Relaxed structures from a DFT study of a regular Hf-O bond near the interface of monoclinic HfO2(001) on amorphous SiO2

They can include metastable forms and reference structures, such as a clean host or a free molecule. Learned potentials proposed many of the starting structures, and made any amorphous part.

A reaction's end (FHHf50O178Si39), relaxed in HSE06:
269
Lattice="11.4649 0 0 0.1224 11.5557 0 0 0 26.6217" pbc="T T T"
O 0.531 4.082 0.048
O 10.497 1.836 0.103
O 2.881 8.644 0.086
O 7.943 8.844 0.102
O 3.451 11.324 0.088
O 1.184 6.735 0.21
O 6.151 4.151 0.3
O 2.778 2.299 0.506
O 9.64 5.293 0.526
O 0.59 9.307 0.507
O 7.454 0.264 0.61
O 5.462 7.023 0.733
Hf 5.687 11.41 0.674
Hf 3.556 6.785 0.935
Hf 9.999 9.015 0.97
Hf 0.783 2.232 1.219
Hf 7.752 4.488 1.239
Hf 9.121 0.791 1.401
Hf 4.722 3.194 1.384
Hf 2.405 10.099 1.549
Hf 0.13 5.585 1.583
Hf 6.82 7.995 1.668
O 1.194 0.315 1.775
O 8.31 2.688 1.807
O 3.618 4.91 1.757
O 5.851 9.733 1.879
O 10.63 7.353 2.001
O 5.466 1.449 2.353
O 10.125 10.69 2.394
O 0.907 3.773 2.539
O 7.741 6.166 2.454
O 3.28 8.352 2.56
O 10.82 1.743 2.734
O 8.615 8.665 2.71
O 6.299 4.016 2.815
O 1.668 6.264 2.829
O 3.854 10.961 2.778
O 3.538 2.851 3.217
O 10.325 5.114 3.225
O 8.137 0.556 3.271
O 1.247 9.736 3.266
O 5.874 7.574 3.469
Hf 0.214 0 3.65
Hf 7.143 2.291 3.68
Hf 2.619 4.615 3.693
Hf 9.493 6.966 3.703
Hf 4.831 9.346 3.738
Hf 3.968 1.053 4.025
Hf 1.765 7.929 4.127
Hf 8.665 10.299 4.089
Hf 10.857 3.351 4.154
Hf 6.312 5.688 4.164
O 1.937 0.786 4.406
O 6.653 10.019 4.449
O 8.854 3.035 4.502
O 4.321 5.373 4.485
O 11.224 7.552 4.562
O 5.858 1.319 5.023
O 10.543 10.553 5.039
O 1.308 3.634 5.098
O 8.214 5.929 5.107
O 3.639 8.249 5.154
O 11.155 1.463 5.331
O 4.376 10.718 5.339
O 6.603 3.781 5.373
O 2.072 6.072 5.42
O 8.955 8.386 5.359
O 3.595 2.048 5.898
O 1.357 8.965 5.914
O 8.276 11.307 5.902
O 10.501 4.376 5.953
O 5.95 6.611 6.018
Hf 1.595 1.732 6.281
Hf 8.48 4.051 6.338
Hf 10.851 8.607 6.338
Hf 6.279 10.958 6.279
Hf 3.932 6.354 6.374
Hf 9.902 0.41 6.699
Hf 5.316 2.762 6.714
Hf 3.1 9.646 6.742
Hf 0.783 5.049 6.789
Hf 7.691 7.35 6.775
O 2.132 11.435 7.035
O 8.976 2.228 7.123
O 6.728 9.138 7.101
O 4.392 4.55 7.166
O 11.312 6.84 7.227
O 6.197 1.045 7.643
O 10.871 10.27 7.638
O 1.651 3.335 7.712
O 8.57 5.656 7.76
O 3.996 7.948 7.769
O 0.101 1.274 7.941
O 4.777 10.511 7.916
O 7.023 3.606 7.966
O 9.352 8.183 8.023
O 2.455 5.901 8.055
O 8.794 0.059 8.491
O 4.287 2.441 8.541
O 2.009 9.287 8.503
O 11.157 4.686 8.605
O 6.635 7.03 8.612
Hf 7.883 1.855 8.864
Hf 5.653 8.802 8.933
Hf 1.08 11.089 8.865
Hf 3.379 4.238 9.022
Hf 10.23 6.489 9.05
Hf 4.676 0.59 9.265
Hf 0.194 2.88 9.346
Hf 9.353 9.82 9.345
Hf 7.099 5.233 9.428
Hf 2.51 7.527 9.475
O 2.685 0.264 9.651
O 9.645 2.394 9.845
O 7.376 9.503 9.752
O 5.131 4.871 9.918
O 0.513 7.09 9.907
O 6.56 0.842 10.234
O 11.23 10.115 10.196
O 2.025 3.202 10.307
O 9.028 5.287 10.375
O 4.435 7.777 10.412
O 0.45 0.979 10.542
O 7.347 3.259 10.503
O 5.12 10.255 10.491
O 2.856 5.634 10.67
O 9.641 7.906 10.721
O 4.297 1.603 11.058
O 2.069 8.835 11.084
O 8.944 10.969 11.115
O 11.243 3.86 11.245
O 6.844 6.227 11.283
Hf 2.295 1.214 11.521
Hf 9.247 3.553 11.472
Hf 7.016 10.515 11.566
Hf 0.091 8.233 11.668
Hf 6.083 2.227 11.763
Hf 4.831 5.969 11.79
Hf 10.738 11.495 11.825
Hf 3.811 9.473 11.876
Hf 1.573 4.613 12.018
O 2.969 11.141 12.338
Hf 8.328 7.157 12.397
O 4.947 3.83 12.466
O 7.511 8.861 12.457
O 1.386 6.874 12.581
O 10.958 9.789 12.703
O 7.159 0.709 12.841
O 9.603 1.633 12.764
O 2.504 2.881 12.847
O 7.605 3.101 13.029
O 3.86 7.779 13.003
O 0.649 0.652 13.148
O 10.419 6.94 13.059
O 5.419 10.531 13.054
O 9.304 4.779 13.309
O 3.183 5.384 13.305
Si 3.955 3.104 13.547
F 5.786 6.136 13.491
O 4.744 1.6 13.596
Si 8.219 1.706 13.61
O 0.438 4.741 13.643
Si 2.643 6.885 13.6
H 8.557 4.515 13.866
Si 10.625 5.597 13.999
Si 4.998 0.055 14.22
O 1.555 9.839 14.28
O 8.242 6.947 14.417
Si 0.801 11.305 14.475
O 3.856 3.5 15.063
O 2.207 7.398 15.077
O 3.901 11.046 15.073
O 10.754 11.053 15.052
O 8.171 1.693 15.234
O 6.122 0.245 15.356
Si 1.564 8.809 15.542
O 10.466 5.431 15.594
O 1.498 0.422 15.72
O 8.923 9.18 15.655
Si 8.27 7.689 15.826
O 11.48 8.674 15.966
Si 10.335 9.834 16.042
Si 6.869 1.378 16.21
Si 2.878 11.124 16.301
O 5.983 2.731 16.418
O 6.794 7.81 16.441
Si 4.588 3.576 16.484
O 2.419 9.601 16.681
O 4.77 5.145 16.78
O 9.086 6.937 17.04
Si 10.309 5.899 17.138
O 3.527 2.958 17.522
O 10.297 10.427 17.525
O 3.401 0.314 17.565
O 0.211 6.606 17.615
O 7.207 0.769 17.666
O 4.593 7.701 17.668
Si 6.102 8.305 17.795
Si 4.231 6.139 17.939
O 6.343 9.891 17.863
O 2.658 5.984 18.174
O 10.068 4.721 18.263
Si 3.079 1.68 18.379
O 1.509 1.695 18.722
Si 7.047 11.082 18.7
Si 1.254 6.398 18.823
Si 10.088 10.627 19.098
O 6.674 7.704 19.201
O 5.03 5.648 19.251
O 8.485 10.705 19.363
O 10.738 0.412 19.539
O 3.989 1.718 19.694
Si 10.753 4.415 19.736
O 1.397 7.76 19.654
O 0.683 5.234 19.784
Si 0.412 1.491 19.898
O 10.781 9.403 19.91
O 5.966 11.388 19.857
O 11.073 2.872 20.028
Si 6.171 6.436 20.064
O 7.416 5.466 20.338
Si 0.759 8.954 20.504
O 1.837 10.171 20.47
Si 4.846 0.788 20.684
O 9.82 4.878 20.972
O 1.226 1.036 21.245
O 5.87 1.724 21.496
O 5.475 6.824 21.483
O 3.715 0.001 21.574
Si 8.346 5.022 21.579
Si 2.23 11.263 21.614
O 5.24 4.198 21.981
O 0.569 8.507 22.051
O 7.763 3.602 22.164
Si 6.262 3.004 22.372
Si 5.04 5.7 22.562
O 8.302 6.198 22.713
O 1.745 10.617 23.041
O 3.544 5.822 23.092
Si 0.766 9.346 23.416
O 6.053 2.469 23.894
O 5.999 5.835 23.855
Si 7.388 6.609 24.003
O 10.795 9.825 23.953
O 10.128 0.703 24.332
O 7.109 8.17 24.257
O 11.242 2.979 24.413
O 1.699 4.686 24.35
Si 3.212 5.172 24.546
O 8.29 10.403 24.485
O 3.525 1.426 24.582
O 1.341 8.405 24.595
O 10.699 5.488 24.757
Si 9.812 10.766 24.799
Si 4.801 2.427 24.891
O 4.13 3.884 24.913
Si 0.329 4.355 25.062
Si 11.094 1.61 25.207
O 8.137 6.029 25.321
Si 7.277 9.418 25.291
O 1.128 1.07 25.673
O 3.446 6.213 25.698
O 5.949 10.206 25.707
Si 9.683 6.207 25.779
Si 2.764 1.093 25.977
O 10.143 7.712 26.008
Si 1.383 8.214 26.192
O 5.203 1.829 26.362
O 9.973 10.762 26.416
